Relaxed crystal structures

Sc6Rh2Al (Immm), relaxed in r2SCAN:
{"group": "Immm", "cell": {"a": 8.812, "b": 8.776, "c": 9.623}, "sites": [["Sc", "8l", 0, 0.2004, 0.1719], ["Sc", "8m", 0.3008, 0, 0.2394], ["Sc", "8n", 0.3175, 0.2848, 0], ["Rh", "4e", 0.1694, 0, 0], ["Rh", "4i", 0, 0, 0.3624], ["Al", "2b", 0, 0.5, 0.5], ["Al", "2d", 0.5, 0, 0.5]]}

Sc4Ni3Rh (Pmmm), relaxed in r2SCAN:
{"group": "Pmmm", "cell": {"a": 3.138, "b": 4.495, "c": 8.998}, "sites": [["Sc", "1a", 0, 0, 0], ["Sc", "1c", 0, 0, 0.5], ["Sc", "2r", 0, 0.5, 0.2457], ["Ni", "1f", 0.5, 0.5, 0], ["Ni", "2s", 0.5, 0, 0.2511], ["Rh", "1h", 0.5, 0.5, 0.5]]}

Sc4RhIn3 (P4/mmm), relaxed in r2SCAN:
{"group": "P4/mmm", "cell": {"a": 3.186, "c": 16.49}, "sites": [["Sc", "2g", 0, 0, 0.0988], ["Sc", "2g", 0, 0, 0.3671], ["Rh", "1c", 0.5, 0.5, 0], ["In", "1d", 0.5, 0.5, 0.5], ["In", "2h", 0.5, 0.5, 0.2354]]}

Sc4RhIn3 (Im-3m), relaxed in r2SCAN:
{"group": "Im-3m", "cell": {"a": 6.923}, "sites": [["Sc", "8c", 0.25, 0.25, 0.25], ["Rh", "2a", 0, 0, 0], ["In", "6b", 0, 0.5, 0.5]]}

Sc4RhIn3 (P4/mmm), relaxed in revTPSS:
{"group": "P4/mmm", "cell": {"a": 3.185, "c": 16.086}, "sites": [["Sc", "2g", 0, 0, 0.1006], ["Sc", "2g", 0, 0, 0.3673], ["Rh", "1c", 0.5, 0.5, 0], ["In", "1d", 0.5, 0.5, 0.5], ["In", "2h", 0.5, 0.5, 0.2359]]}

Sc4MgRh (F-43m), relaxed in r2SCAN:
{"group": "F-43m", "cell": {"a": 12.864}, "sites": [["Sc", "16e", 0.0968, 0.0968, 0.0968], ["Sc", "24f", 0.3145, 0, 0], ["Sc", "24g", 0.5622, 0.25, 0.25], ["Mg", "16e", 0.3313, 0.3313, 0.3313], ["Rh", "16e", 0.8913, 0.8913, 0.8913]]}

Sc5Rh2Al4 (Pbam), relaxed in r2SCAN:
{"group": "Pbam", "cell": {"a": 7.426, "b": 16.953, "c": 3.243}, "sites": [["Sc", "2a", 0, 0, 0], ["Sc", "4g", 0.123, 0.42, 0], ["Sc", "4g", 0.2568, 0.7206, 0], ["Rh", "4h", 0.025, 0.3065, 0.5], ["Al", "4h", 0.07, 0.8502, 0.5], ["Al", "4h", 0.2102, 0.572, 0.5]]}

Sc5Rh2Ga4 (Pbam), relaxed in r2SCAN:
{"group": "Pbam", "cell": {"a": 7.328, "b": 16.634, "c": 3.272}, "sites": [["Sc", "2a", 0, 0, 0], ["Sc", "4g", 0.1167, 0.4185, 0], ["Sc", "4g", 0.2715, 0.7143, 0], ["Rh", "4h", 0.0161, 0.3049, 0.5], ["Ga", "4h", 0.0882, 0.8497, 0.5], ["Ga", "4h", 0.2091, 0.5669, 0.5]]}

Sc6Rh2In (Immm), relaxed in r2SCAN:
{"group": "Immm", "cell": {"a": 8.823, "b": 8.97, "c": 9.694}, "sites": [["Sc", "8l", 0, 0.2928, 0.2381], ["Sc", "8m", 0.1983, 0, 0.1725], ["Sc", "8n", 0.289, 0.3139, 0], ["Rh", "4g", 0, 0.1631, 0], ["Rh", "4i", 0, 0, 0.3638], ["In", "2b", 0, 0.5, 0.5], ["In", "2d", 0.5, 0, 0.5]]}
